Relaxed structures: P-6m2 TaN(10-11) on Fd-3m ZnAl2O4(110)

4 cells of TaN(10-11) on 1 of ZnAl2O4(110), with [1-210] along [1-10]; the film is strained by +5.0% and −2.8% in the plane and −0.4% along its normal. The learned potential PET-MAD placed the film on the substrate, for up to three pairs of terminations. DFT then relaxed up to 6 Å on each side of the interface, with the rest of the substrate held and the rest of the film rigid, and the same atoms of each slab alone.

The interface (28 Al, 28 N, 56 O, 28 Ta and 14 Zn atoms), relaxed in r2SCAN+rVV10:
154
Lattice="5.7 0 0 0 8.0611 0 0 0 48" pbc="T T F"
O 2.866 4.608 7.399
O 2.851 1.198 7.883
Al 2.853 3.015 7.93
Zn 2.852 5.989 8.708
Al 1.566 0.882 9.224
Al 4.135 0.881 9.229
O 1.526 2.832 9.156
O 4.173 2.827 9.164
O 1.37 7.19 9.153
O 4.332 7.191 9.156
Zn 5.697 3.913 9.288
O 0.002 0.923 10.215
Al 0.001 7.003 10.357
O 2.848 1.16 10.505
Al 2.848 3.041 10.624
O 2.85 4.896 10.661
O 0 5.151 10.663
Zn 0 1.968 11.927
Al 1.438 5.068 11.936
Al 4.261 5.068 11.935
O 1.243 6.94 11.941
O 4.456 6.94 11.941
O 1.558 3.135 11.968
O 4.139 3.135 11.969
Zn 2.85 7.971 12.007
O 2.85 4.924 13.205
O 0 5.153 13.205
Al 2.85 3.023 13.367
Al 0 7.053 13.367
O 0 0.893 13.529
O 2.85 1.122 13.529
Al 1.425 1.008 14.792
Al 4.275 1.008 14.792
O 1.587 2.908 14.792
O 4.113 2.908 14.792
Zn 0 4.03 14.792
Zn 2.85 6.046 14.792
O 1.263 7.168 14.792
O 4.437 7.168 14.792
O 0 0.893 16.055
O 2.85 1.122 16.055
Al 2.85 3.023 16.217
Al 0 7.053 16.217
O 2.85 4.924 16.379
O 0 5.153 16.379
Zn 2.85 0 17.642
Zn 0 2.015 17.642
O 1.587 3.137 17.642
O 4.113 3.137 17.642
Al 1.425 5.038 17.642
Al 4.275 5.038 17.642
O 1.263 6.939 17.642
O 4.437 6.939 17.642
O 2.85 4.924 18.905
O 0 5.153 18.905
Al 2.85 3.023 19.067
Al 0 7.053 19.067
O 0 0.893 19.229
O 2.85 1.122 19.229
Al 1.425 1.008 20.492
Al 4.275 1.008 20.492
O 1.587 2.908 20.492
O 4.113 2.908 20.492
Zn 0 4.03 20.492
Zn 2.85 6.046 20.492
O 1.263 7.168 20.492
O 4.437 7.168 20.492
O 0 0.893 21.756
O 2.85 1.122 21.756
Al 2.85 3.023 21.918
Al 0 7.053 21.918
O 2.85 4.924 22.079
O 0 5.153 22.079
Zn 0.006 2.063 23.292
O 1.591 3.146 23.339
O 4.113 3.141 23.315
Al 1.424 5.047 23.349
O 1.262 6.935 23.329
O 4.456 6.937 23.338
Zn 2.854 8.017 23.321
Al 4.288 5.047 23.356
O 2.852 4.934 24.599
Al 2.854 3.073 24.729
O 0.021 5.119 24.663
Al 0.048 6.991 24.844
O 0.042 0.969 24.912
O 2.832 1.171 24.903
Al 4.289 0.982 25.934
Al 1.398 0.976 26.108
O 4.181 2.955 26.066
Zn 2.909 6.145 26.143
O 1.388 7.259 26.067
O 4.425 7.269 26.054
O 1.627 2.835 26.252
Zn 5.679 4.311 26.549
Al 2.98 2.978 27.431
O 2.789 4.845 27.63
O 3.856 1.198 27.685
Ta 5.487 0.649 29.099
Ta 1.252 4.771 29.132
Ta 2.595 0.591 29.164
Ta 4.18 4.819 29.18
N 2.668 2.994 29.37
N 5.516 3.072 29.48
N 1.239 7.031 29.455
N 4.093 7.011 29.461
Ta 1.231 2.492 30.968
Ta 4.092 2.497 30.973
Ta 2.665 6.526 31.029
Ta 5.524 6.545 31.021
N 2.655 0.774 31.287
N 5.509 0.799 31.259
N 1.245 4.815 31.292
N 4.101 4.819 31.307
Ta 1.239 0.256 32.895
Ta 4.089 0.259 32.892
Ta 2.667 4.273 32.887
Ta 5.519 4.274 32.893
N 1.24 2.571 33.182
N 4.09 2.572 33.187
N 2.667 6.61 33.209
N 5.516 6.612 33.206
Ta 2.666 2.035 34.781
Ta 5.516 2.035 34.781
Ta 1.241 6.065 34.781
Ta 4.091 6.065 34.781
N 1.241 0.323 35.093
N 4.091 0.323 35.093
N 2.666 4.354 35.093
N 5.516 4.354 35.093
Ta 1.241 3.819 36.673
Ta 4.091 3.819 36.673
Ta 2.666 7.85 36.673
Ta 5.516 7.85 36.673
N 2.666 2.13 36.954
N 5.516 2.13 36.954
N 1.241 6.16 36.954
N 4.091 6.16 36.954
Ta 1.242 1.585 38.562
Ta 4.092 1.585 38.562
Ta 2.667 5.615 38.562
Ta 5.517 5.615 38.562
N 1.24 3.905 38.864
N 4.09 3.905 38.864
N 2.666 7.936 38.864
N 5.516 7.936 38.864
Ta 2.669 3.276 40.418
Ta 5.519 3.276 40.418
Ta 1.244 7.306 40.418
Ta 4.094 7.306 40.418
N 1.24 1.772 40.658
N 4.09 1.772 40.658
N 2.665 5.802 40.658
N 5.515 5.802 40.658

The strained slab of P-6m2 TaN(10-11) alone (28 N and 28 Ta atoms), relaxed in r2SCAN+rVV10:
56
Lattice="5.7 0 0 0 8.0611 0 0 0 25.6" pbc="T T F"
Ta 2.689 0.714 7.026
Ta 5.539 0.714 7.026
Ta 1.264 4.744 7.026
Ta 4.115 4.745 7.026
N 2.69 3.046 7.342
N 5.54 3.046 7.342
N 1.265 7.077 7.342
N 4.115 7.077 7.342
Ta 1.265 2.528 8.867
Ta 4.115 2.528 8.867
Ta 2.69 6.558 8.866
Ta 5.54 6.558 8.866
N 2.69 0.809 9.146
N 5.54 0.809 9.146
N 1.265 4.84 9.146
N 4.115 4.84 9.146
Ta 1.265 0.287 10.761
Ta 4.115 0.287 10.761
Ta 2.69 4.317 10.761
Ta 5.54 4.317 10.761
N 1.265 2.608 11.07
N 4.115 2.608 11.07
N 2.69 6.638 11.07
N 5.54 6.638 11.07
Ta 2.689 2.071 12.651
Ta 5.54 2.071 12.651
Ta 1.264 6.101 12.651
Ta 4.114 6.101 12.651
N 1.265 0.359 12.963
N 4.115 0.359 12.963
N 2.69 4.39 12.963
N 5.54 4.39 12.963
Ta 1.265 3.856 14.543
Ta 4.115 3.856 14.543
Ta 2.69 7.886 14.543
Ta 5.54 7.886 14.543
N 2.689 2.166 14.825
N 5.539 2.166 14.825
N 1.264 6.197 14.825
N 4.114 6.197 14.825
Ta 1.266 1.621 16.432
Ta 4.116 1.621 16.432
Ta 2.691 5.652 16.432
Ta 5.541 5.652 16.432
N 1.264 3.942 16.734
N 4.114 3.942 16.734
N 2.689 7.972 16.734
N 5.539 7.972 16.734
Ta 2.693 3.312 18.288
Ta 5.543 3.312 18.288
Ta 1.268 7.342 18.288
Ta 4.118 7.342 18.288
N 1.263 1.808 18.528
N 4.113 1.808 18.528
N 2.688 5.838 18.528
N 5.538 5.838 18.528
